Relaxed structures: amorphous As35Si6Te59

A learned potential made each cell by melting and quenching, and DFT then relaxed it at 0 K.

A cell of the glass, with its volume free (As34Si6Te58), relaxed in r2SCAN+rVV10:
98
Lattice="14.762 0 0 0 14.762 0 0 0 14.762" pbc="T T T"
Te 6.305 10.797 0.039
Te 11.963 12.212 0.043
Te 13.139 5.132 0.435
Te 3.834 7.648 0.481
Te 3.4 11.956 0.457
Te 8.956 3.875 0.731
As 11.119 6.735 0.946
Te 11.953 1.24 1.104
Te 1.079 8.357 1.159
Si 10.739 10.36 1.3
Te 14.453 12.36 1.259
As 12.526 8.77 1.424
Si 3.034 2.035 1.685
Te 5.208 3.366 1.845
As 8.969 14.48 1.88
Te 6.375 14.148 2.199
As 9.827 2.042 2.407
As 4.798 8.967 2.546
Te 1.134 3.451 2.581
Te 6.955 7.487 2.837
Te 9.594 11.318 3.316
Te 2.846 0.106 3.359
As 10.812 6.305 3.433
Te 12.326 4.205 3.717
As 3.297 7.304 3.717
As 12.558 8.022 3.782
As 1.398 8.924 3.75
Si 5.93 2.65 4.158
Te 13.456 0.459 4.302
Si 0.978 1.562 4.278
As 14.737 6.965 4.326
Te 8.049 4.004 4.62
Te 8.225 9.164 4.577
As 6.236 0.271 4.68
Te 3.627 11.626 5.33
Te 13.627 11.849 5.25
Te 8.761 0.582 5.405
Te 4.159 3.422 5.789
Te 4.411 7.413 6.049
Te 12.337 9.476 6.125
As 6.138 12.018 6.276
Te 12.604 4.572 6.458
Te 9.288 12.828 6.642
Te 1.081 2.074 6.762
As 13.603 0.692 6.941
Te 14.596 7.801 6.893
As 11.677 2.26 7.165
Te 9.808 7.602 7.249
As 3.651 9.713 7.156
Te 7.426 5.063 7.253
Te 0.651 12.205 7.34
As 6.171 2.753 7.401
As 6.067 9.971 7.768
Te 2.358 5.727 8.059
As 5.69 13.41 8.331
Si 8.056 13.69 8.708
Te 9.486 10.149 8.752
As 8.672 1.226 8.879
As 13.316 12.492 9.025
Te 12.348 10.015 9.118
As 3.869 7.584 9.312
Te 2.528 14.198 9.359
Te 10.981 6.352 9.487
Te 12.258 2.725 9.667
Te 5.127 2.627 9.792
Te 6.235 6.564 9.844
As 5.814 11.406 9.818
As 0.533 1.059 9.943
Te 0.689 4.886 10.18
Te 10.752 0.353 10.253
Te 0.648 8.935 10.405
As 3.422 10.976 10.413
Te 9.002 12.452 10.701
As 7.311 1.654 10.924
As 1.987 2.763 11.067
Te 14.49 12.093 11.362
Te 8.629 3.89 11.454
As 2.77 7.383 11.501
Te 9.778 7.513 11.633
As 2.948 13.057 11.686
Te 14.071 0.031 12.022
Te 5.451 13.735 12.148
Te 4.855 5.293 12.215
Te 14.135 7.523 12.477
As 3.605 9.542 12.478
As 6.093 9.385 12.554
Te 12.154 4.42 12.72
Te 11.885 9.024 12.866
Te 4.857 1.446 13.278
As 1.104 2.794 13.378
Si 10.077 3.09 13.369
As 10.918 0.853 13.493
Te 6.464 7.009 13.784
Te 8.687 14.308 14.047
Te 2.512 4.839 14.249
As 2.522 0.944 14.338
Te 9.002 9.568 14.408
As 1.213 10.783 14.548

A cell of the glass, with its volume free (As36Si6Te60), relaxed in r2SCAN+rVV10:
102
Lattice="15.0439 0 0 0 15.0439 0 0 0 15.0439" pbc="T T T"
Te 12.032 9.868 0.191
As 13.002 3.219 0.415
As 11.736 5.334 0.536
Te 6.527 0.734 0.636
As 12.376 13.475 0.602
Te 0.543 0.492 0.667
Te 14.282 11.721 0.735
Te 7.615 4.675 0.939
As 3.926 0.443 1.049
As 3.489 10.837 1.075
As 1.043 4.881 1.647
As 11.139 2.275 1.721
Te 2.266 8.613 1.834
As 5.499 5.617 2.202
Te 6.83 8.873 2.183
As 14.649 2.964 2.302
Te 12.995 6.563 2.447
Te 11.141 8.825 2.591
Si 5.24 10.726 2.691
Te 6.537 12.905 2.791
Te 4.555 3.317 3.143
Te 9.001 10.766 3.349
Te 4.074 14.223 3.312
Te 0.339 9.88 3.393
As 10.223 14.199 3.352
Te 12.298 0.774 3.539
As 2.494 4.749 3.795
As 8.915 6.844 4.128
Te 9.972 4.415 4.169
Si 6.76 5.759 4.234
Te 11.268 12.18 4.548
As 7.433 3.497 4.634
Te 14.117 4.393 4.57
Te 4.317 10.425 5.036
Te 8.547 0.194 5.236
Te 1.306 2.81 5.154
As 6.501 9.049 5.469
Te 1.043 8.855 5.914
As 5.459 6.784 5.95
Te 1.301 12.951 5.983
As 13.936 7.381 6.3
Si 9.111 6.832 6.52
Te 12.484 9.565 6.801
Te 7.747 12.956 6.796
Te 10.997 5.189 6.921
Te 5.113 13.652 6.962
As 13.069 13.836 6.99
As 7.42 3.678 7.095
Te 4.917 2.882 7.234
As 1.65 0.112 7.395
Te 14.269 1.15 7.411
Te 10.123 1.504 7.51
As 7.102 6.109 7.661
Te 9.833 9.013 7.66
Te 2.199 6.145 7.984
Te 6.696 10.005 8.016
As 1.003 11.723 8.294
Si 14.848 6.806 8.489
Te 10.974 14.122 8.535
As 4.978 0.652 8.667
Te 4.033 9.9 8.74
As 13.7 12.416 8.93
Te 13.727 4.716 9.39
Te 11.551 6.468 9.522
As 1.81 13.771 9.512
As 7.231 0.679 9.673
Te 14.538 8.793 10.037
As 9.517 4.667 10.139
Te 10.948 2.531 10.162
As 14.539 14.375 10.209
Te 1.709 2.729 10.315
Te 2.872 5.228 10.501
Te 6.552 3.051 10.672
Te 6.749 8.032 10.918
As 4.19 8.543 11.032
Te 10.327 9.166 11.688
Te 7.857 11.925 11.694
Te 6.289 14.229 11.664
As 1.046 7.871 11.983
Te 12.34 11.2 12.069
Te 14.754 2.716 12.264
As 4.091 10.701 12.267
Te 3.242 0.656 12.509
Te 14.762 13.251 12.612
Te 10.768 14.874 12.567
As 8.047 2.493 12.793
Te 9.434 4.795 12.804
Te 1.539 10.344 12.813
As 12.47 6.344 13.401
Te 6.744 6.597 13.397
Si 11.073 12.649 13.768
Si 1.501 1.937 13.896
As 10.559 7.889 13.924
As 13.463 0.054 14.039
Te 4.167 7.452 14.219
Te 14.604 7.644 14.179
Te 8.739 11.836 14.32
Te 3.483 13.577 14.325
As 6.221 3.035 14.411
As 5.107 9.875 14.449
Te 2.675 3.963 14.82
Te 9.777 0.892 14.983

A cell of the glass, with its volume free (As34Si6Te58), relaxed in r2SCAN+rVV10:
98
Lattice="14.7196 0 0 0 14.7196 0 0 0 14.7196" pbc="T T T"
Si 9.813 6.94 0.067
Te 11.911 3.071 0.378
Te 0.718 11.862 0.51
Te 9.56 9.428 0.577
Te 0.284 14.634 0.634
Te 7.629 3.03 0.666
As 5.272 4.322 0.843
As 6.461 6.527 0.893
Te 10.874 12.964 1.081
As 12.657 5.388 1.226
Te 2.162 5.309 1.406
As 3.653 9.949 1.501
Te 5.829 13.782 1.739
Te 12.651 9.023 1.932
As 10.307 6.097 2.244
Te 0.651 8.663 2.489
As 4.122 1.92 2.589
Te 6.021 9.749 2.675
Si 13.723 0.018 2.848
Te 11.872 1.805 2.909
Te 1.706 2.985 2.939
As 1.846 11.022 2.911
Te 8.652 4.195 2.982
Te 3.713 6.711 3.242
Te 7.953 0.107 3.349
Te 12.601 12.502 3.257
Te 3.767 14.204 3.586
Te 8.753 7.763 3.76
Te 8.881 12.127 4.332
Te 5.535 3.097 4.533
As 0.592 0.397 4.633
Te 14.626 5.23 4.599
Te 6.297 11.274 4.981
As 1.758 7.218 5.068
Te 10.234 9.563 5.17
Te 12.331 6.642 5.323
As 6.192 0.677 5.406
Te 3.31 9.753 5.542
Te 0.27 12.725 5.765
Te 11.442 0.754 5.902
As 13.819 1.903 5.943
Te 11.238 4.435 6.529
Te 3.007 5.263 6.564
Te 5.223 7.069 6.867
Te 14.464 9.005 6.984
Te 8.218 1.256 7.06
Te 3.748 1.158 7.271
Te 8.425 7.316 7.264
As 6.846 5.19 7.629
As 1.87 10.433 7.661
As 5.9 12.892 7.705
Te 11.398 13.319 7.829
Si 13.908 13.596 7.927
Te 0.523 4.961 7.999
Te 14.598 1.243 8.335
As 3.598 13.481 8.406
As 5.933 10.622 8.686
As 11.694 7.437 8.818
As 12.072 4.981 8.996
Te 7.365 14.461 9.265
As 4.581 2.156 9.61
Te 2.704 8.839 9.615
Te 8.388 10.702 9.646
Si 8.343 8.164 9.673
Te 14.013 8.313 9.76
As 9.694 5.025 9.878
Te 14.675 12.264 9.952
Te 10.787 1.529 10.124
Te 6.384 5.074 10.218
Te 12.103 11.372 10.309
As 1.612 5.042 10.399
As 2.312 2.631 10.535
As 4.606 14.482 10.496
As 6.199 7.653 10.567
Te 4.242 10.875 10.73
As 10.22 7.262 10.873
Te 14.077 4.183 11.465
Te 12.606 0.481 11.887
Te 9.698 3.373 11.901
As 11.046 13.142 12.073
Te 2.445 14.253 12.099
Te 6.099 1.438 12.704
As 7.23 8.243 12.731
Si 2.983 2.995 12.786
Te 0.238 8.882 13.001
As 4.801 4.521 13.091
Te 3.346 6.712 13.098
Te 6.433 11.837 13.052
As 11.04 9.883 13.157
As 7.93 6.039 13.645
Te 7.772 14.109 13.747
Te 0.721 3.443 13.847
As 11.891 6.326 13.769
As 3.724 0.995 13.881
As 12.278 11.955 13.85
Si 12.792 8.522 14.096
As 5.202 8.18 14.211
Te 3.785 11.972 14.433

A cell of the glass, with its volume free (As36Si6Te60), relaxed in r2SCAN+rVV10:
102
Lattice="14.8473 0 0 0 14.8473 0 0 0 14.8473" pbc="T T T"
As 11.581 13.913 0.043
Te 3.905 1.905 0.143
As 14.622 6.472 0.193
As 9.993 12.038 0.433
As 0.179 0.152 0.628
Te 2.092 5.339 0.62
Te 13.157 9.735 0.863
Te 3.973 10.287 0.911
Te 5.384 14.331 0.889
Te 1.913 12.464 1.222
Te 5.375 7.631 1.378
Te 6.828 4.137 1.777
Te 9.094 0.707 1.881
As 1.965 8.872 1.94
As 13.255 13.622 1.871
Te 14.633 3.595 2.306
Te 10.981 4.411 2.348
Te 6.887 11.962 2.345
Si 0.934 1.339 2.617
As 9.302 13.023 2.602
As 8.895 7.666 2.837
Te 3.364 1.723 2.995
As 0.803 10.836 2.963
Si 8.705 5.276 3.062
As 11.373 7.71 3.488
Te 12.352 0.505 3.572
Te 11.356 10.332 3.676
Te 0.064 7.171 4.049
As 3.394 13.277 4.242
Te 4.13 6.937 4.515
Te 0.13 0.124 4.682
Te 5.673 9.284 4.752
Te 5.996 13.291 4.825
As 8.037 8.093 5.1
Te 2.378 10.967 5.133
As 6.511 2.741 5.251
Te 9.156 10.479 5.447
Te 8.54 4.448 5.471
Te 13.296 3.58 5.649
Te 2.613 4.059 5.6
Te 9.664 0.993 5.671
Si 13.696 6.095 5.845
As 2.976 0.097 5.988
Te 11.326 7.066 6.064
Si 4.93 3.841 6.703
Te 10.237 13.435 6.859
As 3.648 7.397 7.103
As 7.623 1.699 7.253
Te 13.214 10.541 7.488
Si 2.159 5.556 7.585
Te 6.597 9.983 7.636
Te 6.309 14.363 7.672
Te 12.759 14.476 7.702
Te 5.775 6.037 7.762
Te 1.789 13.519 7.793
Te 11.891 3.735 8.024
As 14.822 6.435 7.954
Te 4.297 11.427 8.2
Te 0.634 1.154 8.538
Te 4.424 2.297 8.641
As 10.35 10.928 8.785
Te 9.255 7.167 8.977
As 13.558 12.484 9.233
As 14.045 4.513 9.341
As 12.95 8.54 9.266
Te 2.999 9.467 9.673
Te 2.879 4.399 9.791
Te 7.916 11.617 9.781
Te 9.755 0.826 10.002
As 10.68 8.951 10.212
Te 7.529 4.137 10.432
As 11.371 12.492 10.415
As 9.992 3.247 10.877
Te 7.063 0.569 11.105
Te 0.481 1.487 11.302
Te 12.782 5.833 11.266
As 8.565 6.366 11.365
Te 14.106 9.623 11.376
Te 1.701 12.673 11.515
Te 1.788 6.927 11.653
Te 6.296 7.678 11.933
As 5.065 12.187 11.883
Te 12.96 0.337 12.002
Te 4.189 1.085 12.037
Te 8.137 10.009 12.12
As 3.143 10.544 12.098
As 11.944 10.9 12.244
As 0.047 5.334 12.831
Te 5.1 5.122 12.962
As 3.557 13.661 13.181
As 7.316 2.033 13.36
Te 9.911 2.474 13.435
Te 13.52 12.631 13.497
As 8.588 13.139 13.504
As 6.657 11.536 13.737
As 3.435 7.003 13.85
Te 11.161 8.221 14.468
Te 10.885 5.376 14.611
As 0.586 8.799 14.678
Si 7.638 0.104 14.752
Te 13.646 2.351 14.763
As 6.914 6.049 14.769

A cell of the glass, with its volume free (As34Si6Te58), relaxed in r2SCAN+rVV10:
98
Lattice="14.7143 0 0 0 14.7143 0 0 0 14.7143" pbc="T T T"
Te 1.418 10.274 0.042
As 2.337 6.836 0.104
Te 9.743 1.162 0.606
As 8.583 11.393 0.74
As 2.834 1.362 0.829
As 14.058 9.048 1.073
As 6.185 2.516 1.209
Te 8.527 8.663 1.186
Te 2.432 13.532 1.267
Te 4.344 5.831 1.505
As 5.092 13.423 1.5
Te 9.047 4.979 1.773
Te 14.261 1.49 1.991
As 11.287 3.655 2.043
Te 10.852 10.989 2.117
Te 8.173 14.174 2.119
Te 4.783 10.025 2.227
Te 1.031 7.543 2.377
Te 13.055 5.575 2.518
Te 11.353 13.67 2.806
Si 7.065 9.386 3.132
Te 14.11 13.685 3.299
Te 3.566 1.983 3.377
As 2.287 4.28 3.402
As 11.175 2.318 4.16
As 4.037 7.555 4.16
Te 8.4 11.198 4.367
Te 2.201 11.217 4.48
Te 6.614 7.451 4.721
Te 0.702 2.478 4.829
Te 7.153 2.885 4.844
Te 14.224 10.519 4.801
As 7.727 0.336 5.014
Si 9.532 3.36 5.523
Te 3.506 5.311 5.496
Te 5.368 14.053 5.468
As 12.308 6.196 5.558
Te 12.931 3.271 5.919
Te 9.718 5.857 5.886
Te 11.428 8.932 5.882
As 3.445 9.325 5.873
Te 10.832 13.227 6.402
Te 6.598 11.687 6.49
Te 1.462 7.837 6.726
Te 1.63 14.254 6.902
As 0.179 10.048 7.387
As 8.851 14.705 7.372
Te 9.834 2.385 7.812
Si 12.935 8.688 7.87
Te 13.503 6.197 7.951
Te 8.344 9.187 7.994
Te 5.632 2.511 8.159
Te 1.543 3.302 8.353
Te 3.01 12.329 8.398
Te 6.31 5.175 8.614
Si 11.013 12.149 8.693
As 13.208 1.016 8.879
As 4.88 14.073 9.031
As 0.993 0.84 9.108
As 13.345 12.286 9.21
As 6.51 8.447 9.821
As 9.929 10.303 9.765
Te 10.179 5.903 9.86
As 11.88 8.8 10.024
As 6.579 12.438 9.969
As 3.035 6.196 10.145
Te 10.098 13.992 10.215
Te 12.889 3.163 10.39
Te 4.929 10.472 10.479
Si 7.989 4.953 10.571
Te 0.989 9.58 10.572
As 4.892 2.879 10.661
As 2.529 3.83 10.713
As 12.72 14.156 10.734
Si 13.335 10.516 10.802
Te 0.583 6.859 11.101
Te 8.15 2.505 11.227
Te 4.122 0.43 11.327
Te 1.273 13.05 11.924
Te 10.959 2.247 12.141
Te 7.79 8.646 12.081
Te 4.381 6.847 12.24
Te 6.86 13.548 12.419
Te 0.929 1.056 12.649
As 10.31 5.709 12.56
As 7.767 6.071 12.712
Te 9.305 12.208 13.004
Te 12.617 11.139 13.15
Te 10.957 8.088 13.439
As 13.545 7.609 13.762
Te 13.304 0.808 14.1
Te 4.907 4.052 14.115
As 0.037 12.429 14.142
Te 1.074 4.544 14.301
Te 5.566 11.437 14.547
As 8.203 3.172 14.645
As 13.317 5.298 14.589
As 5.101 0.686 14.682

A cell of the glass, with its volume free (As36Si6Te60), relaxed in r2SCAN+rVV10:
102
Lattice="14.9214 0 0 0 14.9214 0 0 0 14.9214" pbc="T T T"
Te 4.828 5.369 0.058
Te 5.563 9.07 0.538
As 1.216 11.758 0.553
Te 3.518 2.141 0.884
Te 12.696 3.217 1.041
Te 13.302 8.247 1.015
Te 3.341 13.131 1.219
As 8.667 5.018 1.455
Te 10.498 8.373 1.463
As 10.973 12.523 1.527
Te 1.393 5.233 1.709
Si 14.486 12.987 1.792
Te 6.45 14.648 1.832
As 7.36 2.895 1.87
Te 1.631 9.737 2.235
Te 0.601 2.285 2.336
As 12.901 11.357 2.597
As 5.077 5.896 2.656
As 7.4 6.768 2.658
Te 8.898 11.401 2.711
Te 10.612 14.869 2.716
Te 4.277 10.168 2.785
As 5.425 3.534 3.287
Te 10.58 4.509 3.293
Si 8.36 13.835 3.253
Te 0.117 14.518 3.656
As 1.244 6.48 3.956
As 13.748 5.912 4.361
As 5.408 13.1 4.732
Te 3.686 0.196 4.94
As 8.026 6.192 4.942
Te 1.009 2.578 5.066
As 13.327 8.305 5.065
Te 10.649 8.23 5.16
Te 13.211 11.834 5.194
Te 2.67 4.805 5.428
Te 9.932 2.774 5.487
Te 1.341 9.784 5.498
Te 6.556 4.088 5.559
As 10.674 12.44 5.669
Te 7.625 14.129 5.677
Te 6.624 8.27 5.868
As 2.172 12.273 6.067
Te 4.049 7.487 6.367
As 12.315 2.333 6.556
Te 13.874 4.631 6.706
Si 10.496 10.283 6.686
Te 4.637 11.706 6.858
Te 4.75 1.363 7.186
Te 14.556 0.05 7.548
Si 13.41 8.166 7.481
As 8.364 10.509 7.723
Te 0.892 8.759 8.149
Te 10.882 13.593 8.055
As 1.254 2.028 8.328
As 8.93 2.525 8.336
As 12.401 6.143 8.342
As 12.207 10.042 8.332
Te 0.698 12.52 8.257
Te 8.513 5.125 8.583
As 4.765 6.346 8.672
As 3.035 0.409 8.992
Te 11.453 2.361 9.043
As 8.732 8.447 8.995
As 8.948 12.297 9.352
Te 2.181 6.032 9.473
As 4.87 8.685 9.502
As 5.711 2.85 9.822
As 10.897 8.912 10.127
Te 4.005 12.406 10.327
As 0.176 2.682 10.444
Te 13.926 5.475 10.395
As 5.926 14.311 10.535
Te 7.962 1.83 10.809
Te 7.066 9.057 10.938
Si 10.364 11.099 10.913
As 4.251 1.246 11.025
Te 9.738 5.302 11.027
Te 12.584 12.286 11.252
Te 2.282 3.913 11.431
Te 5.66 4.943 11.42
Te 0.459 14.879 11.41
Te 3.349 8.332 11.66
As 13.89 8.545 12.148
Te 2.044 12.575 12.253
Te 10.729 1.079 12.631
As 7.9 4.197 12.602
Te 6.846 13.275 12.814
Te 9.136 10.836 13.145
Te 4.532 10.414 13.24
Te 13.184 10.728 13.485
Te 0.793 7.426 13.699
Te 10.013 8.184 13.669
As 13.161 6.783 13.757
Si 0.512 0.623 13.898
Te 14.685 3.065 13.923
Te 10.581 3.444 14.034
Te 7.316 6.563 14.107
As 2.911 0.063 14.267
Te 8.335 0.107 14.373
As 5.917 2.919 14.749
Te 13.42 14.29 14.818
